Relaxed structures from a DFT study of the reaction O-H* + Hf(NMe2)4 → O-Hf(NMe2)3* + HNMe2 (first ligand exchange) on hydroxylated β-Ga2O3(010), with 5.8 terminal OH and 5.8 bridging OH per nm²

They can include metastable forms and reference structures, such as a clean host or a free molecule. Learned potentials proposed many of the starting structures, and made any amorphous part.

A slab (C6Ga48H49HfN3O88), relaxed in r2SCAN+rVV10 with the first 64 atoms held:
195
Lattice="11.595 0 0 -2.9132 11.8541 0 0 0 30" pbc="T T F"
H 0.086 2.013 6
H 5.876 2.017 6.003
H 3.481 5.823 6.08
H 9.279 5.826 6.08
H 0.776 6.104 6.14
H 6.575 6.106 6.142
H 3.143 9.469 6.338
H 8.938 9.467 6.337
O 2.661 6.245 6.366
O 8.458 6.245 6.366
O -0.102 5.953 6.536
O 5.697 5.956 6.538
O 8.56 10.249 6.75
O 2.764 10.25 6.752
O -0.211 1.915 6.909
O 5.583 1.913 6.912
H -0.789 7.461 7.334
H 5.008 7.463 7.335
H 4.661 0.448 7.402
H 10.461 0.448 7.402
H -1.98 11.414 7.382
H 3.818 11.414 7.382
H 4.384 3.201 7.571
H 10.173 3.206 7.567
Ga 0.117 4.928 8.009
Ga 5.914 4.929 8.009
Ga 2.827 6.977 7.999
Ga 8.624 6.977 8
O 1.466 0.061 8.066
O 7.262 0.062 8.067
O -1.32 7.886 8.054
O 4.476 7.888 8.054
O 1.3 11.826 8.138
O 7.098 11.827 8.137
O 1.547 3.789 8.156
O 7.344 3.789 8.156
O 4.306 3.982 8.152
O 10.102 3.982 8.155
O 1.374 8.075 8.206
O 7.172 8.075 8.206
Ga 1.709 9.922 8.244
Ga 7.506 9.922 8.244
Ga 1.116 1.959 8.26
Ga 6.912 1.959 8.261
Ga 2.921 4.041 9.534
Ga 8.717 4.042 9.535
Ga 4.236 1.048 9.644
Ga 10.034 1.049 9.644
O 2.686 2.036 9.598
O 8.483 2.036 9.598
O 0.06 5.902 9.586
O 5.857 5.903 9.587
O 2.857 5.961 9.554
O 8.654 5.961 9.554
Ga -0.03 7.827 9.558
Ga 5.768 7.827 9.558
O 0.17 9.834 9.603
O 5.967 9.835 9.604
Ga -1.381 10.825 9.586
Ga 4.416 10.825 9.586
O 2.834 9.941 9.747
O 8.632 9.941 9.747
O 0.026 1.931 9.768
O 5.823 1.93 9.769
O 4.151 3.981 11.049
O -1.287 7.879 11.043
O 4.501 7.879 11.038
O 1.542 3.846 11.132
O 7.34 3.848 11.144
O 9.944 3.974 11.068
Ga -0.039 4.836 11.069
Ga 5.766 4.839 11.072
Ga 2.897 6.997 11.075
Ga 8.697 7.009 11.058
O 1.332 8.01 11.139
O 7.124 8.013 11.133
O 4.276 0.049 11.188
O 10.075 0.05 11.186
Ga 1.33 1.87 11.216
Ga 7.125 1.878 11.226
Ga 1.55 9.993 11.215
Ga 7.339 9.992 11.206
O -1.408 11.816 11.154
O 4.397 11.823 11.154
Ga 2.986 4.043 12.562
Ga 8.789 4.044 12.605
O 0.028 5.883 12.581
O 5.84 5.9 12.575
O 2.805 5.958 12.596
O 8.613 5.959 12.568
Ga -0.11 7.81 12.569
Ga 5.657 7.822 12.564
O 0.095 9.801 12.639
O 5.876 9.813 12.636
Ga 4.364 1.06 12.734
Ga 10.147 1.069 12.725
O 0.165 1.941 12.747
O 2.78 2.052 12.654
O 8.575 2.068 12.664
O 8.5 9.927 12.732
O 2.706 9.952 12.746
Ga -1.48 10.796 12.698
Ga 4.312 10.829 12.713
O 5.978 1.921 12.758
O 4.286 4.006 14.011
O 4.363 7.846 14.019
O -1.406 7.871 14.008
O 10.062 3.997 14.103
Ga 0.07 4.845 14.089
Ga 5.876 4.889 14.094
Ga 2.776 6.959 14.14
Ga 8.583 7.019 14.061
O 7.007 7.963 14.12
O 10.079 0.036 14.242
Ga 1.423 1.877 14.23
O 1.645 3.894 14.159
O 7.429 3.91 14.213
O 1.243 7.971 14.15
Ga 1.435 9.953 14.234
Ga 7.22 9.968 14.209
O -1.423 11.805 14.246
O 4.271 0.026 14.256
Ga 7.239 1.902 14.278
O 4.367 11.833 14.271
Ga 3.184 3.985 15.514
O 0.126 5.953 15.547
Ga -0.348 7.846 15.549
Ga 5.488 7.856 15.519
O 2.783 2.147 15.628
O 8.639 2.156 15.617
Ga 8.958 4.061 15.634
O 5.884 5.957 15.612
O 8.631 5.988 15.569
O 0.03 9.686 15.615
O 5.833 9.699 15.581
O 0.093 1.983 15.714
O 5.839 1.954 15.672
O 2.841 5.892 15.688
O 8.53 9.848 15.694
O 2.737 9.895 15.745
Ga 4.221 1.02 15.815
Ga 10.057 1.027 15.812
Ga -1.433 10.771 15.796
Ga 4.389 10.807 15.815
H 5.741 2.761 16.213
H 9.166 6.497 16.245
H 5.424 5.485 16.343
H 0.486 5.554 16.393
H 3.399 6.39 16.356
H 7.988 10.203 16.434
H 0.655 1.681 16.455
H 2.198 10.277 16.474
O 4.499 4.043 16.873
O -1.403 7.505 17.039
O 4.453 7.521 17.025
O 4.382 0.004 17.301
O -1.413 11.801 17.29
O 7.327 11.805 17.262
H 4.055 8.298 17.428
O 4.559 11.526 17.456
N 9.267 4.347 17.565
H 1.601 7.585 17.649
H 6.661 0.11 17.742
H 7.412 5.395 17.654
H -2.263 11.714 17.748
H 0.59 11.727 17.692
H 6.445 11.67 17.653
H 7.256 3.625 17.803
H 4.213 3.884 17.776
H 10.831 2.964 17.911
O 0.586 5.042 17.928
C 7.876 4.498 18.065
H 9.19 2.296 18.169
C 9.828 3.182 18.27
H 1.43 5.218 18.352
H 1.425 9.162 18.441
Hf -0.922 6.318 18.521
C 1.538 8.081 18.627
H 2.516 7.933 19.116
H 7.882 4.578 19.154
H 8.219 7.767 19.224
H 9.897 3.398 19.345
N 0.45 7.554 19.423
N 9.411 6.279 20.113
C 8.276 7.179 20.147
H 7.322 6.639 20.251
H 0.281 9.302 20.601
C 0.406 8.213 20.709
H 8.346 7.887 20.986
H -1.16 4.883 21.296
C 9.532 5.5 21.32
H -0.427 7.835 21.301
H 1.335 8.055 21.28
H 8.673 4.827 21.471
H 9.597 6.141 22.213
